Relaxed structures from a DFT study of an O vacancy near the interface of Al2O3 on 4H-SiC(0001)

They can include metastable forms and reference structures, such as a clean host or a free molecule. Learned potentials proposed many of the starting structures, and made any amorphous part.

A periodic cell (Al50C75H4O80Si75, charge +1, net moment 1 μB), relaxed in r2SCAN:
284
Lattice="11.0974 0 0 -0.4268 11.0892 0 0.2194 0.2714 24.2736" pbc="T T T"
C 8.148 0.787 0.116
C 10.295 3.074 0.229
C 7.287 3.744 0.2
C 4.26 4.456 0.168
C 6.45 6.664 0.178
C 0.418 8.226 0.188
C 5.547 9.626 0.167
C 0.028 0.085 0.3
C 5.147 1.523 0.309
C 3.404 7.523 0.278
C 8.641 8.911 0.261
C 2.552 10.503 0.342
C 2.194 2.357 0.362
C 1.26 5.241 0.385
C 9.437 5.982 0.413
Si 6.454 0.265 0.8
Si 8.574 2.515 0.791
Si 5.584 3.278 0.839
Si 4.719 6.198 0.759
Si 6.86 8.4 0.783
Si 0.439 1.843 0.873
Si 7.702 5.455 0.877
Si 1.675 7.022 0.863
Si 3.906 9.211 0.923
Si 0.836 9.906 0.916
Si 8.969 10.68 0.863
Si 3.47 1.102 0.999
Si 2.617 4.067 1.001
Si 9.887 7.703 0.982
Si 10.674 4.742 1.058
C 6.446 0.3 2.719
C 8.577 2.523 2.721
C 5.582 3.276 2.745
C 4.716 6.235 2.698
C 6.882 8.441 2.705
C 3.454 1.074 2.836
C 0.474 1.806 2.769
C 2.6 4.034 2.844
C 7.709 5.478 2.769
C 1.731 6.976 2.768
C 9.864 7.711 2.834
C 3.869 9.214 2.785
C 0.893 9.928 2.791
C 9 10.669 2.756
C 10.695 4.745 2.883
Si 1.738 0.567 3.425
Si 9.849 1.307 3.393
Si 6.871 2.032 3.365
Si 3.896 2.802 3.443
Si 8.972 4.239 3.428
Si 6 5.003 3.384
Si 3.029 5.767 3.415
Si 8.14 7.207 3.401
Si 5.168 7.952 3.363
Si 2.167 8.695 3.421
Si 10.276 9.443 3.426
Si 7.294 10.165 3.377
Si 4.325 10.921 3.42
Si 0.892 3.516 3.459
Si 0.041 6.483 3.461
C 1.748 0.562 5.31
C 9.858 1.307 5.293
C 6.869 2.035 5.274
C 3.891 2.787 5.321
C 0.9 3.515 5.333
C 8.992 4.251 5.315
C 6.009 5.003 5.284
C 3.033 5.749 5.308
C 0.046 6.477 5.335
C 8.146 7.215 5.295
C 5.166 7.954 5.271
C 2.177 8.692 5.309
C 10.285 9.443 5.309
C 7.296 10.166 5.278
C 4.315 10.913 5.303
Si 6.45 0.31 5.919
Si 3.46 1.056 5.931
Si 0.469 1.79 5.94
Si 8.568 2.528 5.929
Si 5.604 3.277 5.924
Si 2.61 4.019 5.942
Si 10.708 4.747 5.946
Si 7.717 5.492 5.927
Si 4.742 6.235 5.928
Si 1.754 6.969 5.95
Si 9.855 7.714 5.933
Si 6.868 8.446 5.922
Si 3.89 9.184 5.927
Si 0.898 9.923 5.936
Si 9 10.67 5.922
C 6.446 0.305 7.805
C 3.464 1.054 7.813
C 0.479 1.786 7.822
C 8.57 2.528 7.819
C 5.611 3.279 7.812
C 2.615 4.012 7.827
C 10.715 4.744 7.828
C 7.732 5.496 7.811
C 4.748 6.232 7.818
C 1.758 6.958 7.832
C 9.862 7.715 7.81
C 6.87 8.445 7.811
C 3.89 9.184 7.821
C 0.907 9.914 7.818
C 9.004 10.669 7.807
Si 8.141 0.799 8.446
Si 5.177 1.55 8.431
Si 10.283 3.011 8.441
Si 4.328 4.505 8.448
Si 8.576 8.941 8.445
Si 10.722 11.142 8.437
Si 2.192 2.284 8.452
Si 7.312 3.787 8.463
Si 1.329 5.231 8.464
Si 9.438 5.994 8.451
Si 6.459 6.719 8.465
Si 3.466 7.458 8.457
Si 0.473 8.186 8.454
Si 5.597 9.671 8.465
Si 2.612 10.422 8.453
C 8.126 0.792 10.346
C 5.181 1.559 10.305
C 10.276 2.996 10.322
C 4.333 4.495 10.346
C 9.46 6.007 10.326
C 0.487 8.172 10.35
C 8.577 8.947 10.325
C 10.732 11.127 10.32
C 2.203 2.286 10.366
C 7.327 3.805 10.384
C 1.333 5.21 10.371
C 6.469 6.714 10.356
C 3.46 7.45 10.355
C 5.59 9.664 10.377
C 2.616 10.43 10.358
Si 0.478 1.77 10.908
Si 8.563 2.514 10.907
Si 5.627 3.274 10.935
Si 0.913 9.895 10.948
Si 9.005 10.664 10.915
Si 6.413 0.305 10.984
Si 3.494 1.069 10.963
Si 2.63 4.008 10.956
Si 10.695 4.733 10.952
Si 7.79 5.551 11.049
Si 4.766 6.227 10.957
Si 1.757 6.925 10.965
Si 9.863 7.729 10.962
Si 6.88 8.432 11.014
Si 3.881 9.17 10.957
H 0.502 1.721 12.385
O 10.595 4.66 12.538
H 4.727 6.201 12.45
O 6.202 0.362 12.621
O 3.641 1.146 12.645
O 8.462 2.458 12.576
O 5.619 3.19 12.611
O 2.788 4.013 12.642
O 1.851 6.876 12.63
O 9.762 7.905 12.618
O 6.929 8.305 12.616
O 3.756 9.253 12.618
O 0.905 9.71 12.597
O 9.103 10.741 12.554
O 8.009 5.716 12.682
Al 4.275 10.833 13.479
Al 4.025 2.887 13.571
Al 8.136 7.439 13.566
Al 2.055 8.483 13.642
Al 9.372 4.09 13.664
Al 10.196 9.448 13.665
Al 9.595 1.045 13.767
Al 6.922 2.353 13.753
Al 2.575 5.412 13.93
O 10.349 2.618 14.173
O 10.518 11.122 14.43
O 7.987 1.025 14.613
O 5.145 1.926 14.65
O 7.752 3.765 14.606
O 8.746 8.925 14.632
O 2.745 10.127 14.615
O 2.893 7.069 14.734
O 0.51 8.741 14.729
O 3.944 4.37 14.751
O 2.079 1.678 14.894
Al 1.139 11.056 14.853
O 1.29 4.546 14.971
Al 0.744 2.795 15.067
O 9.784 5.218 15.059
O 5.185 10.442 15.132
O 7.676 6.837 15.262
Al 7.978 5.141 15.724
Al 6.713 11.168 15.778
Al 0.158 5.487 15.974
Al 3.865 9.578 16.045
Al 8.215 8.411 16.238
Al 4.751 1.348 16.259
Al 4.455 4.354 16.433
Al 2.87 7.128 16.49
Al 0.415 8.622 16.505
O 0.981 6.894 16.635
O 0.652 10.627 16.618
O 11.034 2.355 16.666
O 6.24 4.369 16.772
O 4.575 7.969 16.767
O 6.41 1.355 16.898
O 2.353 8.844 16.892
O 7.4 10.02 16.919
O 3.508 11.065 17.042
O 4.061 2.732 17.177
O 9.803 8.55 17.17
O 8.907 5.048 17.33
O 3.262 5.504 17.289
Al 0.306 0.893 17.561
O 0.362 4.687 17.632
Al 6.877 2.922 17.668
Al 10.06 3.541 17.741
O 7.36 7.47 17.72
Al 1.98 10.379 17.881
O 8.56 2.577 18.039
Al 5.666 7.748 18.143
O 1.899 0.995 18.437
Al 1.899 5.084 18.409
Al 8.669 6.46 18.37
Al 3.316 2.042 18.631
O 9.756 11.195 18.59
Al 7.09 10.303 18.698
O 0.732 9.171 18.773
O 5.555 9.429 18.889
Al 9.944 9.155 18.975
O 2.375 3.496 19.22
O 10.62 2.617 19.257
O 6.173 3.401 19.333
Al 9.162 1.438 19.386
O 5.368 6.41 19.425
O 9.848 7.266 19.415
O 7.382 0.813 19.539
O 4.556 1.037 19.555
O 8.232 9.358 19.624
O 1.658 6.325 19.721
Al 4.129 10.158 19.664
O 8.126 5.511 19.765
Al 6.466 5.068 19.917
Al 1.643 8.136 19.87
O 3.43 8.277 19.959
Al 0.991 2.83 20.136
Al 5.932 1.965 20.407
Al 4.34 7.005 20.818
Al 9.4 6.297 20.926
O 10.264 9.672 21.015
O 1.495 1.371 21.07
O 9.579 1.128 21.203
O 0.656 4.152 21.223
Al 8.493 9.189 21.417
Al 11.121 0.286 21.506
Al 1.465 5.763 21.492
O 1.486 8.916 21.5
O 4.347 10.215 21.452
O 4.403 2.635 21.555
O 3.394 5.609 21.577
O 11.006 6.86 21.714
O 8.216 7.398 21.68
O 5.632 7.855 21.745
O 7.17 2.306 21.787
O 6.407 5.104 21.754
O 7.186 10.333 21.947
O 9.221 4.691 22.011
Al 2.991 1.558 22.105
Al 2.896 9.522 22.302
Al 8.209 0.913 22.384
Al 7.626 3.935 22.509
Al 6.793 6.77 22.509
Al -0.04 8.552 22.514
Al 5.669 9.545 22.477
Al 3.972 4.162 22.584
Al 10.794 4.19 22.754
O 3.537 8.147 23.122
O 9.312 9.129 23.117
O 2.671 11.112 23.08
O 2.605 2.905 23.166
O 1.186 5.266 23.235
O -0.078 11.343 23.151
H 5.335 1.795 23.488
H 9.713 6.301 23.6

A periodic cell (Al50C75H4O80Si75, charge +2), relaxed in r2SCAN:
284
Lattice="11.0974 0 0 -0.4268 11.0892 0 0.2194 0.2714 24.2736" pbc="T T T"
C 8.169 0.788 0.134
C 10.31 3.061 0.203
C 7.305 3.742 0.199
C 4.279 4.442 0.158
C 6.471 6.663 0.186
C 3.411 7.508 0.181
C 5.585 9.624 0.217
C 0.052 0.03 0.293
C 5.168 1.511 0.303
C 2.215 2.341 0.345
C 0.419 8.239 0.272
C 8.637 8.9 0.301
C 2.568 10.474 0.293
C 1.274 5.232 0.364
C 9.456 5.979 0.404
Si 4.73 6.191 0.733
Si 6.473 0.262 0.827
Si 0.458 1.824 0.825
Si 8.59 2.515 0.796
Si 5.6 3.267 0.836
Si 1.691 7.015 0.838
Si 6.87 8.387 0.826
Si 7.719 5.451 0.88
Si 3.908 9.194 0.876
Si 8.975 10.669 0.883
Si 3.486 1.075 0.976
Si 2.631 4.054 0.988
Si 10.691 4.733 1.043
Si 9.89 7.689 1.014
Si 0.883 9.896 0.976
C 6.458 0.291 2.731
C 0.481 1.778 2.734
C 8.588 2.515 2.719
C 5.592 3.263 2.737
C 4.72 6.224 2.678
C 6.89 8.425 2.728
C 3.463 1.052 2.816
C 2.609 4.016 2.829
C 7.721 5.468 2.769
C 1.746 6.961 2.75
C 3.87 9.189 2.753
C 0.907 9.921 2.823
C 9.009 10.656 2.764
C 10.705 4.73 2.868
C 9.867 7.695 2.855
Si 1.75 0.558 3.429
Si 9.859 1.295 3.39
Si 6.881 2.023 3.369
Si 3.905 2.783 3.429
Si 0.899 3.496 3.439
Si 8.983 4.229 3.427
Si 6.007 4.992 3.374
Si 3.037 5.751 3.404
Si 8.146 7.192 3.419
Si 5.169 7.937 3.359
Si 2.181 8.675 3.422
Si 10.284 9.429 3.44
Si 7.3 10.152 3.39
Si 4.33 10.899 3.408
Si 0.054 6.467 3.456
C 1.753 0.553 5.309
C 9.865 1.294 5.289
C 6.874 2.022 5.274
C 3.896 2.769 5.31
C 0.904 3.497 5.317
C 8.998 4.239 5.311
C 6.012 4.991 5.276
C 3.038 5.733 5.298
C 0.054 6.462 5.33
C 8.15 7.2 5.305
C 5.166 7.94 5.267
C 2.183 8.675 5.308
C 10.289 9.43 5.316
C 7.301 10.153 5.284
C 4.316 10.895 5.295
Si 6.45 0.296 5.917
Si 3.465 1.042 5.928
Si 0.473 1.778 5.938
Si 8.573 2.515 5.926
Si 5.606 3.264 5.919
Si 2.614 4.002 5.931
Si 10.714 4.731 5.939
Si 7.72 5.477 5.926
Si 4.744 6.221 5.923
Si 1.76 6.953 5.947
Si 9.861 7.698 5.934
Si 6.869 8.431 5.923
Si 3.893 9.169 5.927
Si 0.904 9.911 5.936
Si 9.004 10.658 5.925
C 6.441 0.291 7.806
C 3.465 1.042 7.812
C 0.479 1.774 7.82
C 8.57 2.513 7.816
C 5.61 3.265 7.809
C 2.615 3.997 7.819
C 10.717 4.729 7.822
C 7.733 5.481 7.808
C 4.747 6.219 7.815
C 1.76 6.945 7.83
C 9.864 7.701 7.809
C 6.866 8.431 7.812
C 3.889 9.171 7.822
C 0.91 9.903 7.818
C 9.002 10.657 7.808
Si 8.135 0.786 8.444
Si 5.176 1.536 8.433
Si 2.191 2.272 8.447
Si 10.281 2.998 8.438
Si 4.326 4.492 8.441
Si 9.439 5.979 8.444
Si 8.574 8.927 8.439
Si 10.721 11.131 8.433
Si 7.312 3.773 8.456
Si 1.33 5.218 8.457
Si 6.458 6.703 8.461
Si 3.466 7.445 8.457
Si 0.475 8.174 8.452
Si 5.594 9.657 8.467
Si 2.612 10.411 8.454
C 8.111 0.778 10.348
C 5.176 1.546 10.313
C 10.269 2.983 10.322
C 4.329 4.482 10.342
C 9.459 5.994 10.319
C 8.57 8.932 10.318
C 10.723 11.116 10.317
C 2.196 2.277 10.364
C 7.324 3.792 10.376
C 1.331 5.2 10.365
C 6.467 6.695 10.354
C 3.457 7.438 10.36
C 0.487 8.164 10.351
C 5.581 9.645 10.383
C 2.613 10.423 10.364
Si 0.471 1.759 10.905
Si 8.553 2.5 10.9
Si 5.625 3.264 10.924
Si 10.696 4.722 10.945
Si 9.859 7.717 10.95
Si 0.907 9.89 10.943
Si 8.993 10.651 10.897
Si 6.397 0.283 10.998
Si 3.485 1.066 10.966
Si 2.626 3.999 10.95
Si 7.791 5.532 11.037
Si 4.764 6.212 10.955
Si 1.752 6.912 10.962
Si 6.874 8.414 11.008
Si 3.871 9.157 10.965
H 0.496 1.704 12.382
H 4.725 6.184 12.45
O 10.605 4.659 12.533
O 9.069 10.73 12.539
O 6.158 0.31 12.638
O 8.439 2.451 12.574
O 5.625 3.192 12.605
O 2.783 4.01 12.639
O 1.845 6.865 12.634
O 9.752 7.896 12.608
O 6.919 8.276 12.612
O 3.715 9.248 12.639
O 0.896 9.723 12.598
O 3.623 1.158 12.661
O 8.025 5.678 12.679
Al 8.134 7.409 13.545
Al 4.211 10.844 13.479
Al 4.047 2.918 13.561
Al 9.352 4.107 13.636
Al 2.049 8.478 13.629
Al 10.145 9.46 13.626
Al 9.555 1.06 13.733
Al 6.903 2.386 13.773
Al 2.554 5.413 13.924
O 10.322 2.623 14.149
O 10.449 11.12 14.418
O 7.957 1.039 14.608
O 7.741 3.775 14.621
O 8.728 8.903 14.615
O 5.151 1.978 14.677
O 3.932 4.382 14.742
O 0.485 8.784 14.709
O 2.719 10.126 14.661
O 2.86 7.077 14.753
Al 1.059 11.004 14.841
O 2.016 1.613 14.947
Al 0.715 2.774 15.041
O 1.278 4.519 14.972
O 9.77 5.222 15.037
O 7.643 6.828 15.248
O 5.073 10.585 15.266
Al 7.991 5.149 15.726
Al 6.707 11.212 15.798
Al 0.136 5.442 15.974
Al 3.779 9.581 16.119
Al 4.757 1.24 16.242
Al 8.151 8.395 16.194
Al 4.442 4.307 16.419
Al 0.33 8.566 16.45
Al 2.815 7.108 16.509
O 10.975 2.389 16.648
O 0.915 6.876 16.597
O 0.513 10.616 16.629
O 6.219 4.371 16.805
O 4.505 8.003 16.825
O 2.249 8.824 16.922
O 7.404 10.028 16.884
O 6.407 1.353 16.955
O 4.055 2.657 17.145
O 9.732 8.501 17.17
O 3.419 11.01 17.219
O 8.966 5.125 17.325
O 3.256 5.479 17.272
Al 0.237 0.95 17.565
Al 6.833 2.943 17.718
O 0.388 4.681 17.667
O 7.332 7.483 17.704
Al 10.061 3.579 17.759
Al 1.785 10.304 17.858
O 8.533 2.677 18.126
Al 5.651 7.773 18.162
Al 8.731 6.573 18.332
Al 1.944 5.053 18.43
O 1.829 0.912 18.496
O 9.634 11.224 18.539
Al 3.296 1.938 18.564
Al 7.125 10.346 18.656
O 0.635 9.197 18.856
Al 9.864 9.355 18.874
O 5.593 9.475 18.855
O 10.675 2.548 19.212
O 2.412 3.424 19.185
Al 9.122 1.507 19.424
O 6.14 3.453 19.382
O 9.981 7.334 19.425
O 5.306 6.545 19.51
O 7.373 0.824 19.555
O 4.511 0.973 19.585
O 8.204 9.33 19.592
O 8.124 5.624 19.716
O 1.736 6.339 19.697
Al 6.443 5.166 19.922
Al 4.431 10.251 19.883
Al 1.039 2.784 20.117
Al 0.648 7.815 20.094
O 3.502 8.719 20.329
Al 5.891 2.02 20.476
Al 9.402 6.239 20.936
Al 4.3 7.185 20.974
O 10.185 9.793 20.995
O 1.512 1.352 21.116
O 9.605 1.252 21.239
O 0.721 4.082 21.216
Al 8.503 9.179 21.409
Al 11.117 0.364 21.478
Al 1.561 5.69 21.466
O -0.003 6.716 21.483
O 1.296 8.901 21.543
O 4.43 2.619 21.553
O 3.443 5.61 21.58
O 4.561 10.514 21.614
O 8.271 7.39 21.663
O 7.179 2.334 21.798
O 6.454 5.158 21.753
O 5.725 7.973 21.794
O 9.243 4.668 21.976
Al 2.912 9.414 22.021
O 7.279 10.38 21.959
Al 3.058 1.488 22.125
Al 8.228 0.959 22.413
Al 7.635 3.961 22.514
Al 6.838 6.816 22.523
Al 3.994 4.151 22.585
Al 5.773 9.645 22.562
Al 10.825 4.181 22.728
Al -0.028 9.087 22.769
O 3.51 8.073 22.984
O 2.62 10.983 23.023
O 2.648 2.863 23.15
O 9.266 9.087 23.146
O -0.085 11.004 23.119
O 1.196 5.262 23.213
H 5.379 1.766 23.483
H 9.746 6.338 23.592

A periodic cell (Al50C75H4O80Si75, charge +2), relaxed in r2SCAN:
284
Lattice="11.0974 0 0 -0.4268 11.0892 0 0.2194 0.2714 24.2736" pbc="T T T"
C 8.175 0.801 0.119
C 10.309 3.094 0.19
C 7.307 3.766 0.188
C 4.289 4.487 0.184
C 6.456 6.687 0.185
C 3.398 7.566 0.229
C 0.449 8.277 0.24
C 5.579 9.646 0.201
C 0.057 0.064 0.263
C 5.178 1.554 0.321
C 2.22 2.397 0.345
C 8.662 8.913 0.257
C 1.261 5.279 0.353
C 9.456 6.008 0.39
C 2.592 10.554 0.375
Si 6.479 0.291 0.814
Si 0.461 1.851 0.809
Si 8.593 2.532 0.783
Si 4.723 6.234 0.755
Si 6.885 8.414 0.805
Si 5.607 3.306 0.855
Si 7.72 5.48 0.87
Si 1.688 7.054 0.86
Si 3.925 9.236 0.924
Si 8.993 10.687 0.856
Si 3.502 1.146 1.017
Si 2.627 4.103 0.986
Si 10.688 4.763 1.04
Si 9.913 7.724 0.986
Si 0.877 9.938 0.958
C 6.462 0.318 2.725
C 0.485 1.809 2.724
C 8.591 2.539 2.709
C 5.598 3.299 2.749
C 4.721 6.262 2.692
C 6.897 8.453 2.715
C 9.015 10.676 2.747
C 3.47 1.107 2.846
C 2.608 4.059 2.831
C 7.724 5.496 2.76
C 1.746 6.993 2.764
C 9.879 7.723 2.836
C 3.88 9.229 2.783
C 0.914 9.953 2.814
C 10.705 4.758 2.864
Si 1.753 0.59 3.428
Si 9.864 1.317 3.377
Si 6.885 2.05 3.368
Si 3.907 2.829 3.445
Si 0.901 3.525 3.437
Si 8.984 4.254 3.421
Si 6.012 5.027 3.38
Si 3.037 5.786 3.415
Si 8.156 7.221 3.406
Si 5.179 7.97 3.369
Si 2.182 8.709 3.429
Si 10.291 9.456 3.43
Si 7.308 10.178 3.381
Si 4.337 10.941 3.422
Si 0.056 6.495 3.457
C 1.755 0.577 5.309
C 9.867 1.316 5.28
C 6.877 2.046 5.273
C 3.899 2.803 5.321
C 0.906 3.521 5.316
C 8.999 4.261 5.307
C 6.016 5.018 5.28
C 3.04 5.761 5.306
C 0.056 6.485 5.33
C 8.155 7.224 5.297
C 5.172 7.965 5.273
C 2.186 8.701 5.314
C 10.293 9.451 5.31
C 7.304 10.176 5.278
C 4.321 10.924 5.303
Si 6.456 0.319 5.918
Si 3.466 1.069 5.93
Si 0.474 1.799 5.935
Si 8.576 2.536 5.922
Si 5.611 3.29 5.923
Si 2.614 4.03 5.938
Si 10.715 4.753 5.938
Si 7.724 5.501 5.926
Si 4.747 6.246 5.929
Si 9.863 7.721 5.932
Si 6.875 8.455 5.923
Si 3.897 9.195 5.931
Si 0.905 9.935 5.936
Si 9.008 10.679 5.919
Si 1.761 6.978 5.952
C 6.445 0.309 7.806
C 3.466 1.059 7.812
C 0.479 1.79 7.817
C 8.572 2.53 7.813
C 5.612 3.283 7.812
C 2.615 4.017 7.824
C 10.717 4.746 7.821
C 7.734 5.499 7.81
C 4.749 6.237 7.82
C 1.759 6.963 7.835
C 9.865 7.717 7.809
C 6.869 8.449 7.812
C 3.892 9.189 7.825
C 0.91 9.92 7.818
C 9.006 10.673 7.805
Si 8.14 0.801 8.44
Si 5.177 1.553 8.431
Si 2.19 2.289 8.446
Si 10.283 3.013 8.435
Si 4.328 4.508 8.446
Si 9.44 5.994 8.447
Si 8.576 8.942 8.439
Si 10.722 11.147 8.435
Si 7.313 3.788 8.46
Si 1.328 5.234 8.461
Si 6.459 6.721 8.464
Si 3.467 7.463 8.461
Si 0.475 8.193 8.455
Si 5.598 9.675 8.47
Si 2.613 10.426 8.453
C 8.117 0.786 10.342
C 5.175 1.556 10.31
C 10.27 2.991 10.316
C 4.33 4.493 10.348
C 9.457 6 10.324
C 8.571 8.938 10.317
C 10.724 11.126 10.321
C 2.196 2.285 10.359
C 7.323 3.797 10.385
C 1.326 5.208 10.37
C 6.466 6.709 10.355
C 3.457 7.452 10.363
C 0.484 8.177 10.355
C 5.587 9.663 10.391
C 2.613 10.43 10.361
Si 0.472 1.77 10.905
Si 8.56 2.503 10.899
Si 5.622 3.269 10.934
Si 2.624 4.005 10.948
Si 8.995 10.654 10.897
Si 6.405 0.303 10.993
Si 3.482 1.069 10.955
Si 10.689 4.724 10.951
Si 7.785 5.54 11.041
Si 4.763 6.225 10.96
Si 1.75 6.923 10.959
Si 9.857 7.723 10.951
Si 6.877 8.425 11.017
Si 3.876 9.173 10.968
Si 0.909 9.901 10.952
H 0.496 1.72 12.383
O 10.579 4.623 12.537
H 4.727 6.196 12.454
O 9.059 10.703 12.54
O 6.188 0.376 12.645
O 3.612 1.147 12.645
O 8.453 2.42 12.575
O 5.612 3.165 12.617
O 2.78 3.994 12.635
O 1.832 6.87 12.625
O 9.743 7.884 12.611
O 6.927 8.288 12.622
O 3.741 9.268 12.637
O 0.909 9.736 12.61
O 7.995 5.686 12.679
Al 4.234 10.867 13.5
Al 4.03 2.867 13.555
Al 9.352 4.025 13.645
Al 8.118 7.382 13.555
Al 2.057 8.451 13.623
Al 10.127 9.421 13.636
Al 6.89 2.286 13.736
Al 9.546 1.009 13.751
Al 2.549 5.351 13.938
O 10.321 2.562 14.177
O 10.429 11.069 14.431
O 7.951 0.978 14.625
O 7.718 3.704 14.601
O 5.087 1.853 14.661
O 2.873 7.016 14.732
O 0.484 8.741 14.697
O 8.735 8.858 14.652
O 2.723 10.081 14.661
O 3.919 4.303 14.751
Al 1.048 10.924 14.807
O 2.001 1.532 14.955
O 1.271 4.445 14.977
O 9.759 5.152 15.038
Al 0.712 2.697 15.077
O 5.099 10.489 15.246
O 7.651 6.776 15.257
Al 7.979 5.08 15.696
Al 6.702 11.145 15.82
Al 0.126 5.37 15.973
Al 3.797 9.5 16.083
Al 8.167 8.341 16.233
Al 4.72 1.182 16.266
Al 4.407 4.233 16.433
Al 0.325 8.493 16.441
Al 2.811 7.043 16.486
O 0.921 6.806 16.562
O 0.497 10.522 16.606
O 10.972 2.304 16.689
O 6.178 4.29 16.809
O 4.505 7.933 16.795
O 6.373 1.289 16.949
O 2.25 8.754 16.889
O 7.398 9.966 16.923
O 3.999 2.585 17.166
O 9.755 8.381 17.239
O 3.457 10.901 17.228
O 8.913 5.005 17.311
O 3.237 5.419 17.254
Al 0.217 0.826 17.554
Al 6.824 2.867 17.703
O 0.357 4.633 17.666
O 7.305 7.422 17.695
Al 10.033 3.501 17.773
Al 1.803 10.265 17.791
O 8.511 2.561 18.116
Al 5.629 7.708 18.133
Al 8.655 6.443 18.303
Al 1.913 5.055 18.427
O 1.826 0.842 18.459
Al 3.229 1.929 18.618
O 9.663 11.143 18.593
Al 7.132 10.243 18.707
O 0.72 9.152 18.861
O 5.568 9.381 18.904
Al 9.935 9.114 19.029
O 2.358 3.421 19.21
O 10.597 2.586 19.288
Al 9.139 1.412 19.443
O 6.06 3.333 19.351
O 5.229 6.455 19.448
O 9.832 7.084 19.502
O 7.352 0.736 19.584
O 4.45 0.914 19.622
O 7.91 5.479 19.641
O 8.21 9.224 19.631
O 1.865 6.349 19.674
Al 4.313 10.173 19.818
Al 6.265 5.033 19.893
O 3.328 8.552 20.114
Al 0.951 2.895 20.168
Al 1.468 8.199 20.174
Al 5.896 1.925 20.466
Al 9.087 6.125 20.808
Al 4.254 7.127 20.852
O 10.216 9.637 20.968
O 1.494 1.481 21.128
O 9.661 1.09 21.226
O 0.636 4.289 21.167
Al 8.522 9.11 21.443
Al 10.832 11.315 21.438
Al 1.595 5.833 21.477
O 1.475 9.677 21.464
O 4.451 2.648 21.565
O 3.46 5.65 21.625
O 0.629 7.372 21.58
O 4.507 10.345 21.562
O 8.18 7.316 21.7
O 7.213 2.277 21.776
O 6.353 5.07 21.752
O 5.615 7.89 21.766
O 9.206 4.696 21.943
O 7.274 10.302 21.975
Al 3.012 1.644 22.125
Al 2.968 9.713 22.328
Al 8.284 0.89 22.394
Al 7.601 3.907 22.507
Al 6.725 6.749 22.532
Al 5.765 9.564 22.546
Al 4.059 4.208 22.603
Al 0.096 8.901 22.608
Al 10.81 4.24 22.729
O 3.441 8.205 23.057
O 9.328 9.032 23.118
O -0.072 11.036 23.122
O 2.764 11.271 23.148
O 2.633 3.011 23.151
O 1.129 5.351 23.2
H 5.358 1.814 23.502
H 9.719 6.361 23.574
